Relaxed structures from a DFT study of these cases:
- tricarbonyl(1,3-cyclohexadiene)ruthenium adsorbed on a full inhibitor layer of butanethiol (bound by BuSH → C4H9S* + ½ H2; 5.7 per nm²) on bare Ru(0001)
- the reaction Ru(chd)(CO)3 → Ru(chd)(CO)2* + CO* (Ru(chd)(CO)3 = tricarbonyl(1,3-cyclohexadiene)ruthenium) at a full inhibitor layer of butanethiol (bound by BuSH → C4H9S* + ½ H2; 5.7 per nm²) on bare Ru(0001)
- the reaction Ru(chd)(CO)3 → C9H7O3Ru* + H* (by C-H scission; Ru(chd)(CO)3 = tricarbonyl(1,3-cyclohexadiene)ruthenium) at a full inhibitor layer of butanethiol (bound by BuSH → C4H9S* + ½ H2; 5.7 per nm²) on bare Ru(0001)
- the reaction [C4H9S]* + Ru(chd)(CO)3 → [C4H9S]Ru(chd)(CO)2* + CO (Ru(chd)(CO)3 = tricarbonyl(1,3-cyclohexadiene)ruthenium) at a full inhibitor layer of butanethiol (bound by BuSH → C4H9S* + ½ H2; 5.7 per nm²) on bare Ru(0001)
- tricarbonyl(1,3-cyclohexadiene)ruthenium adsorbed on a full inhibitor layer of butanethiol (bound by BuSH → C4H9S* + ½ H2; 5.7 per nm²), less one molecule per cell, on bare Ru(0001)
- the reaction Ru(chd)(CO)3 → C9H7O3Ru* + H* (by C-H scission; Ru(chd)(CO)3 = tricarbonyl(1,3-cyclohexadiene)ruthenium) at a full inhibitor layer of butanethiol (bound by BuSH → C4H9S* + ½ H2; 5.7 per nm²), less one molecule per cell, on bare Ru(0001)
- the reaction Ru(chd)(CO)3 → Ru(chd)(CO)2* + CO* (Ru(chd)(CO)3 = tricarbonyl(1,3-cyclohexadiene)ruthenium) at a full inhibitor layer of butanethiol (bound by BuSH → C4H9S* + ½ H2; 5.7 per nm²), less one molecule per cell, on bare Ru(0001)
- the reaction [C4H9S]* + Ru(chd)(CO)3 → [C4H9S]Ru(chd)(CO)2* + CO (Ru(chd)(CO)3 = tricarbonyl(1,3-cyclohexadiene)ruthenium) at a full inhibitor layer of butanethiol (bound by BuSH → C4H9S* + ½ H2; 5.7 per nm²), less one molecule per cell, on bare Ru(0001)

They can include metastable forms and reference structures, such as a clean host or a free molecule. Learned potentials proposed many of the starting structures, and made any amorphous part.

A slab (C41H80O3Ru101S8), relaxed in r2SCAN+rVV10 with the first 50 atoms held:
233
Lattice="13.485 0 0 -6.7425 11.6784 0 0 0 32.5" pbc="T T F"
Ru 0 1.557 6
Ru 2.697 1.557 6
Ru 5.394 1.557 6
Ru 8.091 1.557 6
Ru 10.788 1.557 6
Ru -1.349 3.893 6
Ru 1.348 3.893 6
Ru 4.045 3.893 6
Ru 6.742 3.893 6
Ru 9.439 3.893 6
Ru -2.697 6.229 6
Ru 0 6.229 6
Ru 2.697 6.229 6
Ru 5.394 6.229 6
Ru 8.091 6.229 6
Ru -4.046 8.564 6
Ru -1.349 8.564 6
Ru 1.348 8.564 6
Ru 4.045 8.564 6
Ru 6.742 8.564 6
Ru -5.394 10.9 6
Ru -2.697 10.9 6
Ru 0 10.9 6
Ru 2.697 10.9 6
Ru 5.394 10.9 6
Ru 1.348 0.779 8.126
Ru 4.045 0.779 8.126
Ru 6.742 0.779 8.126
Ru 9.439 0.779 8.126
Ru 12.136 0.779 8.126
Ru 0 3.114 8.126
Ru 2.697 3.114 8.126
Ru 5.394 3.114 8.126
Ru 8.091 3.114 8.126
Ru 10.788 3.114 8.126
Ru -1.349 5.45 8.126
Ru 1.348 5.45 8.126
Ru 4.045 5.45 8.126
Ru 6.742 5.45 8.126
Ru 9.439 5.45 8.126
Ru -2.697 7.786 8.126
Ru 0 7.786 8.126
Ru 2.697 7.786 8.126
Ru 5.394 7.786 8.126
Ru 8.091 7.786 8.126
Ru -4.046 10.121 8.126
Ru -1.349 10.121 8.126
Ru 1.348 10.121 8.126
Ru 4.045 10.121 8.126
Ru 6.742 10.121 8.126
Ru 8.096 1.55 10.221
Ru 10.788 1.557 10.225
Ru 9.448 3.889 10.248
Ru -2.695 6.235 10.238
Ru -0.004 6.22 10.233
Ru 5.401 6.242 10.234
Ru 8.087 6.241 10.248
Ru -4.043 8.568 10.238
Ru -1.342 8.555 10.239
Ru 1.354 8.558 10.246
Ru 4.052 8.566 10.232
Ru 6.746 8.562 10.229
Ru 0.009 10.909 10.245
Ru 2.706 10.905 10.24
Ru 0.011 1.548 10.268
Ru 2.684 1.555 10.253
Ru 5.389 1.558 10.256
Ru -1.352 3.887 10.256
Ru 1.359 3.883 10.257
Ru 4.043 3.885 10.254
Ru 6.731 3.894 10.256
Ru 2.689 6.233 10.26
Ru -5.385 10.907 10.275
Ru -2.699 10.901 10.27
Ru 5.402 10.901 10.266
Ru 1.37 0.79 12.342
Ru 4.048 0.762 12.334
Ru 6.774 0.775 12.313
Ru 9.431 0.777 12.295
Ru 0.002 3.139 12.329
Ru 2.691 3.126 12.349
Ru 5.396 3.108 12.336
Ru 10.782 3.118 12.323
Ru 8.084 3.156 12.282
Ru -1.327 5.444 12.307
Ru 4.046 5.446 12.29
Ru 9.465 5.424 12.305
Ru 1.333 5.48 12.312
Ru 6.758 5.457 12.318
Ru -2.68 7.764 12.304
Ru 0.011 7.808 12.312
Ru 2.704 7.766 12.326
Ru 5.425 7.782 12.315
Ru 8.095 7.812 12.323
Ru -4.04 10.143 12.345
Ru -1.334 10.116 12.296
Ru 1.343 10.12 12.314
Ru 4.046 10.114 12.318
Ru 6.76 10.126 12.298
Ru 12.131 0.762 12.366
H 6.732 11.661 13.339
S 4.085 8.526 14.028
S 5.44 1.24 14.138
S 10.692 1.504 14.077
S 8.039 4.648 14.094
S -3.992 8.45 14.057
S 0.121 9.265 14.102
S 3.755 4.187 14.187
S -0.157 4.626 14.151
H -0.295 1.651 14.989
H 2.274 1.974 15.395
H -2.09 5.311 15.412
H 9.001 0.665 15.525
H 9.426 6.619 15.535
H 1.367 7.788 15.502
H 6.472 8.043 15.484
H -1.252 10.977 15.538
C 10.086 0.716 15.647
C 0.365 1.09 15.635
H 8.114 2.809 15.618
H 5.916 11.019 15.607
H 3.726 11.373 15.576
C 5.168 0.327 15.725
H -1.667 3.616 15.723
H 6.56 3.659 15.653
C 7.645 3.793 15.686
C -1.272 4.632 15.656
H 1.942 4.627 15.692
H 3.141 5.924 15.746
C -4.103 7.692 15.731
C 0.643 8.572 15.737
H 4.086 0.326 15.847
C 3.008 4.841 15.753
H 5.6 6.572 15.823
C 4.411 8.369 15.843
C 6.81 11.495 15.999
C 5.696 7.62 16.133
H 8.373 7.927 16.065
H -0.264 8.105 16.127
C 1.546 1.778 16.205
H 4.468 9.392 16.225
H 3.53 7.895 16.275
H 2.186 9.907 16.41
H -2.757 9.181 16.531
H 0.573 10.553 16.519
H 1.244 2.768 16.554
H 6.954 0.969 16.746
H 3.802 3.102 16.703
H -0.067 6.037 16.737
H -2.172 7.534 16.667
C -3.071 8.154 16.749
C 1.159 9.647 16.678
H 7.578 9.618 16.781
C -5.768 10.687 16.771
C 5.87 0.959 16.915
C 10.482 1.389 16.944
C 3.687 4.164 16.935
C 8.107 4.561 16.905
H 9.197 4.682 16.872
C -0.517 5.051 16.897
H 7.68 5.568 16.894
H 11.568 1.504 17.009
H 5.572 2.006 17.01
H 10.043 2.393 16.995
H 4.703 4.558 17.036
H 0.317 4.367 17.069
C -4.559 11.247 17.232
C 2.199 0.996 17.317
C 6.082 7.745 17.611
H -3.738 10.63 17.561
H 3.086 1.453 17.734
H 7.158 7.587 17.72
H 8.922 0.316 17.948
H 2.049 7.322 17.948
H 5.904 8.776 17.927
H -2.265 5.693 17.985
C 9.982 0.538 18.112
H -0.952 10.836 18.086
H 3.757 11.249 18.086
C 5.558 0.217 18.216
H 8.082 2.815 18.16
H 1.972 3.795 18.177
H 6.623 3.764 18.241
C 7.714 3.845 18.194
C -1.373 5.083 18.159
C -3.65 8.062 18.164
H -4.56 8.667 18.215
C 1.07 9.247 18.153
C 2.936 4.304 18.258
H -3.968 7.03 18.35
H 4.484 0.261 18.409
H -1.726 4.072 18.389
H 2.703 5.355 18.449
H 5.726 5.773 18.409
H 4.291 6.789 18.391
H 0.06 8.872 18.353
H 3.108 8.632 18.498
C 5.368 6.792 18.552
C 2.101 8.217 18.575
Ru 0.82 0.095 18.823
H 1.189 10.14 18.773
H -0.226 6.648 19.115
H -2.437 9.567 19.147
H 7.374 0.705 19.317
H 3.907 2.661 19.293
C -0.579 5.639 19.335
H -1.787 7.932 19.268
C -2.706 8.516 19.264
C 6.29 0.759 19.437
C 3.688 3.72 19.446
C 8.238 4.543 19.44
H 9.33 4.597 19.429
C 10.169 1.179 19.477
C 0.211 1.757 19.498
H 9.634 2.128 19.549
H 0.296 5.024 19.538
H 7.856 5.565 19.511
H 6.034 1.804 19.62
H 4.636 4.236 19.617
H 5.545 7.066 19.594
H 1.955 7.9 19.61
C 6.221 10.683 19.628
H 11.221 1.377 19.672
O -0.019 2.739 20.062
O 5.389 10.056 20.123
H -1.177 5.677 20.247
H -3.172 8.411 20.246
C -4.66 11.413 20.157
H 6.023 0.191 20.33
H 9.802 0.525 20.271
H 7.94 4.014 20.347
H 3.096 3.798 20.36
O -3.956 11.245 21.055

A slab (C41H80O3Ru101S8), relaxed in r2SCAN+rVV10 with the first 50 atoms held:
233
Lattice="13.485 0 0 -6.7425 11.6784 0 0 0 32.5" pbc="T T F"
Ru 0 1.557 6
Ru 2.697 1.557 6
Ru 5.394 1.557 6
Ru 8.091 1.557 6
Ru 10.788 1.557 6
Ru -1.349 3.893 6
Ru 1.348 3.893 6
Ru 4.045 3.893 6
Ru 6.742 3.893 6
Ru 9.439 3.893 6
Ru -2.697 6.229 6
Ru 0 6.229 6
Ru 2.697 6.229 6
Ru 5.394 6.229 6
Ru 8.091 6.229 6
Ru -4.046 8.564 6
Ru -1.349 8.564 6
Ru 1.348 8.564 6
Ru 4.045 8.564 6
Ru 6.742 8.564 6
Ru -5.394 10.9 6
Ru -2.697 10.9 6
Ru 0 10.9 6
Ru 2.697 10.9 6
Ru 5.394 10.9 6
Ru 1.348 0.779 8.126
Ru 4.045 0.779 8.126
Ru 6.742 0.779 8.126
Ru 9.439 0.779 8.126
Ru 12.136 0.779 8.126
Ru 0 3.114 8.126
Ru 2.697 3.114 8.126
Ru 5.394 3.114 8.126
Ru 8.091 3.114 8.126
Ru 10.788 3.114 8.126
Ru -1.349 5.45 8.126
Ru 1.348 5.45 8.126
Ru 4.045 5.45 8.126
Ru 6.742 5.45 8.126
Ru 9.439 5.45 8.126
Ru -2.697 7.786 8.126
Ru 0 7.786 8.126
Ru 2.697 7.786 8.126
Ru 5.394 7.786 8.126
Ru 8.091 7.786 8.126
Ru -4.046 10.121 8.126
Ru -1.349 10.121 8.126
Ru 1.348 10.121 8.126
Ru 4.045 10.121 8.126
Ru 6.742 10.121 8.126
Ru 8.095 1.55 10.217
Ru 10.79 1.558 10.225
Ru 9.449 3.888 10.25
Ru -2.694 6.234 10.241
Ru -0.005 6.216 10.228
Ru 5.401 6.242 10.232
Ru 8.088 6.24 10.248
Ru -4.044 8.569 10.238
Ru -1.344 8.556 10.235
Ru 1.355 8.559 10.245
Ru 4.053 8.567 10.229
Ru 6.745 8.561 10.231
Ru 0.009 10.911 10.249
Ru 2.702 10.905 10.236
Ru 0.012 1.549 10.272
Ru 2.685 1.553 10.258
Ru 5.388 1.556 10.26
Ru -1.352 3.885 10.259
Ru 1.358 3.881 10.256
Ru 4.041 3.886 10.255
Ru 6.731 3.893 10.254
Ru 2.69 6.233 10.26
Ru -5.385 10.908 10.276
Ru -2.699 10.903 10.275
Ru 5.403 10.904 10.264
Ru 1.372 0.79 12.346
Ru 4.048 0.757 12.35
Ru 6.761 0.79 12.312
Ru 9.425 0.771 12.289
Ru 5.393 3.113 12.327
Ru 10.78 3.109 12.328
Ru 0.005 3.152 12.336
Ru 8.081 3.151 12.286
Ru -1.334 5.445 12.316
Ru 4.049 5.444 12.289
Ru 9.465 5.425 12.307
Ru 1.345 5.475 12.301
Ru 6.759 5.457 12.318
Ru -2.683 7.77 12.302
Ru 0.008 7.807 12.29
Ru 2.705 7.769 12.32
Ru 5.426 7.781 12.316
Ru 8.094 7.808 12.321
Ru -4.042 10.141 12.345
Ru -1.335 10.109 12.295
Ru 1.34 10.112 12.319
Ru 4.044 10.116 12.309
Ru 6.758 10.127 12.297
Ru 12.134 0.757 12.376
Ru 2.69 3.129 12.351
H 6.73 11.654 13.348
S 4.097 8.566 14.021
S 10.674 1.487 14.072
S 8.029 4.638 14.096
S -4.003 8.45 14.056
S 0.136 9.21 14.121
S 5.459 1.188 14.184
S 3.769 4.183 14.192
S -0.209 4.616 14.171
H -0.167 1.467 15
H 1.666 7.753 15.21
H -2.283 4.373 15.365
H 8.894 0.815 15.505
H 6.495 8.18 15.496
C 9.978 0.78 15.649
H 2.211 2.29 15.648
H 6.496 3.681 15.625
H 3.138 6.04 15.593
H -3.758 6.64 15.552
C 0.732 8.202 15.555
H 6.418 10.795 15.615
H -0.018 11.374 15.556
H 3.54 11.409 15.625
C 5.743 0.15 15.696
C 0.499 1.055 15.747
H 8.082 2.892 15.725
C 7.572 3.858 15.71
C -1.245 4.226 15.67
H 1.974 4.712 15.695
C 3.036 4.96 15.714
H 0 7.399 15.658
C -3.982 7.694 15.736
H -1.752 11.036 15.671
H -1.088 3.162 15.847
C 4.439 8.597 15.839
H 5.56 6.772 15.937
H 8.477 7.766 16.098
H 4.527 9.651 16.117
C -6.325 11.429 16.094
C 5.703 7.833 16.172
H 3.554 8.186 16.327
C 1.474 1.964 16.405
H -1.981 8.11 16.405
H 0.971 2.88 16.733
C -3.01 8.338 16.703
H -3.109 9.425 16.653
H 1.63 9.8 16.68
H 10.183 2.561 16.826
H 3.93 3.365 16.835
H 7.471 5.699 16.8
H -1.246 6.066 16.787
C 0.886 9.004 16.826
C 10.414 1.493 16.909
H 6.399 1.779 16.939
C 7.934 4.714 16.904
H 9.018 4.88 16.924
C -0.862 5.046 16.887
C 5.674 0.962 16.972
H 11.498 1.406 17.037
C 3.74 4.435 16.957
H 4.73 4.9 17.034
H 0.228 5.134 16.955
H -5.304 9.732 17.007
C -5.386 10.808 17.003
H 4.688 1.424 17.051
H -0.058 9.501 17.058
C -4.321 11.595 17.522
C 2.2 1.311 17.555
C 6.115 8.037 17.629
H 2.194 7.56 17.724
H 7.088 7.56 17.788
H 6.275 9.103 17.802
H 8.622 0.977 17.969
C 1.29 8.114 17.996
H -3.441 11.14 17.952
C 9.704 0.912 18.128
H 2.932 1.922 18.064
H -2.482 4.359 18.13
C -3.282 7.851 18.128
H -1.377 10.844 18.112
C 5.939 0.093 18.2
H -1.037 3.38 18.236
H 6.41 3.929 18.207
H 1.987 4.147 18.168
C 7.495 4.073 18.219
C -1.388 4.417 18.176
C 2.949 4.665 18.245
H -3.152 6.763 18.162
H 0.519 7.353 18.15
H 0.245 11.462 18.204
H 3.196 11.523 18.2
H 7.931 3.072 18.292
H 2.709 5.727 18.347
H -4.335 8.033 18.372
H 4.94 6.442 18.493
H 4.175 8.03 18.611
C 5.129 7.503 18.654
H -1.35 8.419 18.941
Ru 0.826 0.153 18.975
C -2.411 8.515 19.183
H 2.335 9.614 19.17
C 1.532 8.882 19.288
H -2.639 9.578 19.271
C 10.078 1.608 19.429
H 9.783 2.659 19.415
H 3.935 3.132 19.43
C 7.895 4.896 19.436
C -0.963 5.175 19.424
H 7.441 5.89 19.407
H -1.306 6.209 19.395
C 5.913 11.011 19.399
C 5.598 0.772 19.519
C 3.673 4.189 19.498
H 8.979 5.031 19.483
H 0.125 5.186 19.521
H 4.525 0.967 19.597
H 11.157 1.573 19.593
H 6.12 1.727 19.62
H 0.635 9.422 19.601
H 4.6 4.741 19.665
H 5.513 7.629 19.668
O 4.943 10.476 19.73
C 0.545 1.741 19.962
H 1.816 8.21 20.1
H -2.574 8.075 20.168
H 9.594 1.132 20.284
H -1.363 4.709 20.325
C -4.956 10.899 20.302
H 5.877 0.147 20.369
H 3.046 4.314 20.383
H 7.58 4.414 20.363
O 0.46 2.695 20.604
O -4.493 10.412 21.239

A slab (C32H72Ru100S8), relaxed in r2SCAN+rVV10 with the first 50 atoms held:
212
Lattice="13.485 0 0 -6.7425 11.6784 0 0 0 27.5" pbc="T T F"
Ru 0 1.557 6
Ru 2.697 1.557 6
Ru 5.394 1.557 6
Ru 8.091 1.557 6
Ru 10.788 1.557 6
Ru -1.349 3.893 6
Ru 1.348 3.893 6
Ru 4.045 3.893 6
Ru 6.742 3.893 6
Ru 9.439 3.893 6
Ru -2.697 6.229 6
Ru 0 6.229 6
Ru 2.697 6.229 6
Ru 5.394 6.229 6
Ru 8.091 6.229 6
Ru -4.046 8.564 6
Ru -1.349 8.564 6
Ru 1.348 8.564 6
Ru 4.045 8.564 6
Ru 6.742 8.564 6
Ru -5.394 10.9 6
Ru -2.697 10.9 6
Ru 0 10.9 6
Ru 2.697 10.9 6
Ru 5.394 10.9 6
Ru 1.348 0.779 8.126
Ru 4.045 0.779 8.126
Ru 6.742 0.779 8.126
Ru 9.439 0.779 8.126
Ru 12.136 0.779 8.126
Ru 0 3.114 8.126
Ru 2.697 3.114 8.126
Ru 5.394 3.114 8.126
Ru 8.091 3.114 8.126
Ru 10.788 3.114 8.126
Ru -1.349 5.45 8.126
Ru 1.348 5.45 8.126
Ru 4.045 5.45 8.126
Ru 6.742 5.45 8.126
Ru 9.439 5.45 8.126
Ru -2.697 7.786 8.126
Ru 0 7.786 8.126
Ru 2.697 7.786 8.126
Ru 5.394 7.786 8.126
Ru 8.091 7.786 8.126
Ru -4.046 10.121 8.126
Ru -1.349 10.121 8.126
Ru 1.348 10.121 8.126
Ru 4.045 10.121 8.126
Ru 6.742 10.121 8.126
Ru 8.099 1.55 10.217
Ru 10.795 1.557 10.231
Ru -2.698 6.236 10.247
Ru -0.005 6.22 10.233
Ru 5.398 6.238 10.237
Ru 8.085 6.237 10.248
Ru -4.044 8.57 10.238
Ru -1.347 8.553 10.246
Ru 4.053 8.567 10.234
Ru 6.741 8.562 10.242
Ru 0.011 10.908 10.246
Ru 2.701 10.908 10.234
Ru 0.011 1.547 10.258
Ru 2.681 1.551 10.254
Ru 5.388 1.555 10.252
Ru -1.353 3.887 10.257
Ru 1.357 3.884 10.253
Ru 4.042 3.89 10.255
Ru 6.733 3.893 10.253
Ru 9.45 3.888 10.25
Ru 2.694 6.234 10.269
Ru 1.357 8.558 10.255
Ru -5.386 10.909 10.265
Ru -2.7 10.902 10.272
Ru 5.399 10.906 10.26
Ru 1.346 0.781 12.313
Ru 4.041 0.76 12.338
Ru 6.768 0.783 12.304
Ru 9.438 0.772 12.294
Ru 0.019 3.14 12.325
Ru 2.699 3.121 12.345
Ru 5.4 3.108 12.32
Ru 8.085 3.15 12.286
Ru 10.783 3.107 12.329
Ru -1.352 5.443 12.321
Ru 4.044 5.436 12.308
Ru 9.461 5.423 12.309
Ru 1.347 5.465 12.31
Ru 6.756 5.454 12.322
Ru -2.683 7.767 12.317
Ru 0.012 7.813 12.305
Ru 2.706 7.772 12.331
Ru 5.434 7.776 12.325
Ru 8.085 7.804 12.312
Ru -1.337 10.112 12.295
Ru 1.343 10.117 12.321
Ru 4.053 10.124 12.308
Ru 6.756 10.157 12.287
Ru 12.18 0.748 12.359
Ru -4.058 10.162 12.351
S -4.043 8.507 14.026
S 4.142 8.607 14.036
S 5.449 1.199 14.145
S 10.749 1.467 14.064
S -0.153 4.639 14.116
S 8.013 4.627 14.109
S 0.135 9.24 14.129
S 3.743 4.127 14.202
H 1.727 7.964 15.356
H 8.902 0.854 15.456
H -1.854 3.703 15.487
H -1.652 10.947 15.539
H 3.469 11.349 15.514
C 9.981 0.735 15.591
H 6.433 3.747 15.649
H 2.634 5.785 15.579
C 0.733 8.331 15.627
C 5.628 0.206 15.694
H 7.937 2.808 15.669
C 7.523 3.817 15.703
C -0.831 4.005 15.717
H 1.893 4.183 15.72
C 2.842 4.719 15.71
H 9.284 6.849 15.681
H 0.067 7.472 15.725
C -4.326 7.933 15.749
H 5.429 9.704 15.707
H 5.91 7.192 15.757
C 4.666 8.923 15.788
H -0.049 11.659 15.768
H -0.249 3.105 15.936
H 8.111 8.151 15.964
H 3.791 9.327 16.305
C 5.199 7.667 16.445
H -2.356 8.422 16.453
H -1.41 5.861 16.635
H 4.376 6.958 16.574
H 1.381 10.066 16.722
H 4.051 1.128 16.818
C -3.398 8.549 16.775
H -3.578 9.629 16.836
C 5.132 0.964 16.908
H 11.565 1.301 16.929
C 10.471 1.352 16.881
H 5.599 1.954 16.94
H 10.207 2.415 16.903
C 8.006 4.586 16.915
H 9.099 4.681 16.876
H 4.638 4.907 16.882
C -0.761 5.004 16.855
H 0.258 5.394 16.945
H 7.608 5.606 16.887
C 0.75 9.182 16.878
H 3.842 3.355 17.028
C 3.654 4.429 16.959
H -0.257 9.554 17.086
H 6.661 8.679 17.655
C 5.867 7.937 17.794
H 2.271 8.032 17.848
H 8.773 0.674 18.012
C 9.867 0.65 18.092
H -2.229 4.064 18.12
H 2.658 5.956 18.099
H -3.35 6.834 18.065
H 6.364 7.017 18.122
C -3.609 7.897 18.14
C 1.259 8.384 18.073
H -1.747 10.896 18.149
H 3.404 11.269 18.059
C 5.441 0.215 18.2
H 7.958 2.873 18.216
C 7.596 3.908 18.22
C -1.175 4.355 18.176
C 2.948 4.908 18.224
H 0.643 7.486 18.189
H 6.523 0.058 18.272
H -0.615 3.421 18.303
H 6.503 3.846 18.264
H 2.012 4.35 18.345
H 8.81 7.926 18.392
H 4.446 9.358 18.636
C 4.922 8.409 18.891
H -1.738 8.553 19.019
H 4.13 7.678 19.067
H -1.491 6.194 19.285
C -2.806 8.551 19.254
H 1.899 10.06 19.296
C 4.947 0.937 19.444
H 3.871 1.124 19.39
C 10.304 1.26 19.416
H 9.214 4.703 19.431
C -0.95 5.252 19.385
H 4.743 5.309 19.372
C 1.269 9.171 19.376
H -3.114 9.589 19.403
H 11.391 1.224 19.524
H 10.002 2.309 19.482
C 8.122 4.635 19.45
C 3.803 4.76 19.475
H 0.11 5.492 19.502
H 7.736 5.657 19.498
H 5.446 1.903 19.556
H 0.264 9.506 19.643
H 4.051 3.714 19.659
H 5.454 8.551 19.834
H -2.937 8.026 20.203
H 1.65 8.566 20.202
H 5.141 0.356 20.348
H 9.863 0.734 20.265
H -1.287 4.77 20.306
H 7.835 4.125 20.372
H 3.291 5.143 20.361
